Relaxed structures: P63/mmc Zn(0001) on Pm-3m NiAl(111)

7 cells of Zn(0001) on 3 of NiAl(111), with [5-4-10] along [1-21]; the film is strained by +0.7% and +0.7% in the plane and −1.8% along its normal. The learned potential PET-MAD placed the film on the substrate, for up to three pairs of terminations. DFT then relaxed up to 6 Å on each side of the interface, with the rest of the substrate held and the rest of the film rigid, and the same atoms of each slab alone.

The interface (Al21Ni21Zn35), relaxed in r2SCAN+rVV10:
77
Lattice="0 6.9988 0 -6.0611 -3.4994 0 0 0 35.84" pbc="T T F"
Al -4.045 -2.334 7.054
Al -2.024 1.165 7.054
Al -0.004 4.665 7.054
Ni -4.043 -0.001 7.864
Ni -0.002 -0.001 7.864
Ni -2.022 3.498 7.864
Al -2.024 -1.168 8.555
Al -4.044 2.331 8.555
Al -0.004 2.331 8.555
Ni -4.045 -2.335 9.489
Ni -2.024 1.164 9.489
Ni -0.004 4.664 9.489
Al -4.042 -0.001 10.286
Al -0.002 -0.001 10.286
Al -2.022 3.498 10.286
Ni -2.022 -1.168 11.098
Ni -4.043 2.331 11.098
Ni -0.002 2.331 11.098
Al -4.043 -2.334 11.936
Al -2.023 1.165 11.936
Al -0.002 4.664 11.936
Ni -4.049 0.002 12.756
Ni -2.019 3.504 12.755
Ni -0.007 6.991 12.754
Al -2.033 -1.162 13.579
Al -4.037 2.337 13.579
Al -0.002 2.322 13.578
Ni -0.004 4.664 14.35
Ni -2.022 1.164 14.44
Ni -4.04 4.664 14.442
Al -4.045 0.002 15.217
Al -2.019 3.496 15.217
Al -0.003 6.996 15.217
Ni -6.053 -1.177 16.04
Ni -2.036 -1.171 16.044
Ni -4.037 2.344 16.04
Al -0.001 4.664 16.797
Al -2.02 1.164 16.952
Al -4.041 4.663 16.973
Ni -4.123 0.04 17.615
Ni -6.054 3.402 17.614
Ni -1.942 3.546 17.612
Zn -2.041 -1.032 18.523
Zn -0.106 2.234 18.517
Zn -3.906 2.286 18.521
Zn -6.05 1.15 19.535
Zn -4.126 -0.695 19.91
Zn -5.46 3.746 19.915
Zn -2.544 3.904 19.911
Zn -2.007 1.145 21.76
Zn -3.749 3.097 21.942
Zn -5.506 -1.827 21.963
Zn -2.833 -1.335 21.951
Zn -4.6 0.684 21.984
Zn -1.116 3.619 21.99
Zn -0.314 6.132 21.996
Zn -4.314 -0.856 24.231
Zn -1.716 -0.356 24.231
Zn -6.045 1.144 24.231
Zn -3.448 1.643 24.231
Zn -0.85 2.143 24.231
Zn -5.179 3.643 24.231
Zn -2.582 4.143 24.231
Zn -5.465 -1.851 26.499
Zn -2.868 -1.351 26.499
Zn -4.599 0.649 26.499
Zn -2.002 1.149 26.499
Zn -3.733 3.148 26.499
Zn -1.136 3.648 26.499
Zn -0.27 6.148 26.499
Zn -4.313 -0.85 28.853
Zn -1.715 -0.35 28.853
Zn -6.045 1.15 28.853
Zn -3.447 1.65 28.853
Zn -0.85 2.15 28.853
Zn -5.179 3.65 28.853
Zn -2.581 4.15 28.853

The strained slab of P63/mmc Zn(0001) alone (Zn35), relaxed in r2SCAN+rVV10:
35
Lattice="0 6.9988 0 -6.0611 -3.4994 0 0 0 22.4" pbc="T T F"
Zn -4.322 -0.869 6.582
Zn -1.724 -0.369 6.582
Zn -6.053 1.131 6.582
Zn -3.456 1.631 6.582
Zn -0.858 2.131 6.582
Zn -5.188 3.63 6.582
Zn -2.59 4.13 6.582
Zn -5.472 -1.869 8.935
Zn -2.874 -1.369 8.935
Zn -4.606 0.631 8.935
Zn -2.008 1.131 8.935
Zn -3.74 3.131 8.935
Zn -1.142 3.63 8.935
Zn -0.277 6.13 8.935
Zn -4.314 -0.87 11.196
Zn -1.716 -0.37 11.196
Zn -6.046 1.129 11.196
Zn -3.448 1.629 11.196
Zn -0.85 2.129 11.196
Zn -5.18 3.629 11.196
Zn -2.582 4.129 11.196
Zn -5.465 -1.865 13.464
Zn -2.868 -1.365 13.464
Zn -4.6 0.635 13.464
Zn -2.002 1.135 13.464
Zn -3.734 3.134 13.464
Zn -1.136 3.634 13.464
Zn -0.27 6.134 13.464
Zn -4.313 -0.864 15.819
Zn -1.716 -0.364 15.819
Zn -6.045 1.136 15.819
Zn -3.447 1.636 15.819
Zn -0.85 2.136 15.819
Zn -5.179 3.636 15.819
Zn -2.581 4.135 15.819

The interface (Al21Ni21Zn35), relaxed in r2SCAN+rVV10:
77
Lattice="0 6.9988 0 -6.0611 -3.4994 0 0 0 35.84" pbc="T T F"
Ni -6.06 -1.168 6.917
Ni -4.04 2.332 6.917
Ni -2.019 5.831 6.917
Al -4.041 -2.333 7.429
Al -2.02 1.166 7.429
Al 0 4.665 7.429
Ni -4.04 0 8.264
Ni -6.06 3.499 8.264
Ni -2.02 3.499 8.264
Al -2.022 -1.167 9.172
Al -4.042 2.332 9.172
Al -0.001 2.332 9.172
Ni -4.043 -2.334 9.965
Ni -2.022 1.165 9.965
Ni -0.002 4.664 9.965
Al -4.042 -0.001 10.758
Al -0.001 -0.001 10.758
Al -2.021 3.499 10.758
Ni -6.06 -1.166 11.609
Ni -2.019 -1.166 11.609
Ni -4.039 2.333 11.609
Al -4.041 -2.332 12.426
Al -2.022 1.167 12.425
Al 0 4.665 12.425
Ni -4.042 0 13.273
Ni -0.003 -0.001 13.27
Ni -2.023 3.501 13.269
Al -4.042 2.339 14.046
Al -0.006 2.331 14.044
Al -2.02 5.83 14.045
Ni -4.043 -2.317 14.935
Ni -6.056 1.163 14.934
Ni -2.037 1.161 14.931
Al -4.047 0.003 15.774
Al -0.005 0.003 15.778
Al -2.027 3.502 15.792
Ni -4.046 2.346 16.439
Ni -0.015 2.33 16.431
Ni -2.018 5.829 16.437
Al -4.067 -2.296 17.389
Al -2.042 1.132 17.383
Al -6.025 1.167 17.378
Zn -0.248 2.372 18.838
Zn -3.911 2.522 18.843
Zn -1.92 5.61 18.846
Zn -4.109 -1.745 19.972
Zn -2.437 0.855 19.966
Zn -5.607 0.973 19.97
Zn -6.042 -3.475 20.06
Zn -2.014 3.529 20.905
Zn -2.812 -0.987 22.017
Zn -5.528 -0.499 22.038
Zn -3.759 1.619 21.993
Zn -1.169 1.111 22.172
Zn -4.534 4.039 22.182
Zn -0.323 5.486 22.188
Zn -6.053 -3.457 24.34
Zn -4.321 -1.457 24.34
Zn -2.59 0.542 24.34
Zn -5.187 1.042 24.34
Zn -0.858 2.542 24.34
Zn -3.455 3.042 24.34
Zn -1.724 5.042 24.34
Zn -2.884 -0.957 26.608
Zn -5.482 -0.457 26.608
Zn -1.152 1.042 26.608
Zn -3.75 1.542 26.608
Zn -2.018 3.542 26.608
Zn -4.616 4.042 26.608
Zn -0.286 5.542 26.608
Zn -6.059 -3.454 28.963
Zn -4.327 -1.454 28.963
Zn -2.596 0.545 28.963
Zn -5.193 1.045 28.963
Zn -0.864 2.545 28.963
Zn -3.462 3.045 28.963
Zn -1.73 5.045 28.963
